Relaxed crystal structures

Sr3Sc4O9 (R3), relaxed in HSEsol:
{"group": "R3", "cell": {"a": 5.615, "c": 23.414}, "sites": [["Sr", "3a", 0, 0, 0], ["Sr", "3a", 0, 0, 0.1691], ["Sr", "3a", 0, 0, 0.5757], ["Sc", "3a", 0, 0, 0.3034], ["Sc", "3a", 0, 0, 0.4276], ["Sc", "3a", 0, 0, 0.7421], ["Sc", "3a", 0, 0, 0.8673], ["O", "9b", 0.014, 0.576, 0.0302], ["O", "9b", 0.106, 0.3351, 0.9185], ["O", "9b", 0.1158, 0.774, 0.4767]]}

Sc2TeO6 (P321), relaxed in r2SCAN:
{"group": "P321", "cell": {"a": 8.762, "c": 4.81}, "sites": [["Sc", "3e", 0.3708, 0, 0], ["Sc", "3f", 0.7064, 0, 0.5], ["Te", "1a", 0, 0, 0], ["Te", "2d", "1/3", "2/3", 0.4972], ["O", "6g", 0.0904, 0.2098, 0.2192], ["O", "6g", 0.1244, 0.5806, 0.2735], ["O", "6g", 0.2226, 0.4562, 0.7206]]}

Sc6MoO12 (R-3), relaxed in r2SCAN:
{"group": "R-3", "cell": {"a": 9.228, "c": 8.729}, "sites": [["Sc", "18f", 0.0336, 0.2504, 0.6391], ["Mo", "3a", 0, 0, 0], ["O", "18f", 0.0251, 0.185, 0.8798], ["O", "18f", 0.0245, 0.217, 0.3946]]}

Sc6TeO12 (R-3), relaxed in r2SCAN:
{"group": "R-3", "cell": {"a": 9.253, "c": 8.735}, "sites": [["Sc", "18f", 0.0341, 0.249, 0.6399], ["Te", "3a", 0, 0, 0], ["O", "18f", 0.0284, 0.1881, 0.8821], ["O", "18f", 0.0252, 0.2182, 0.3959]]}
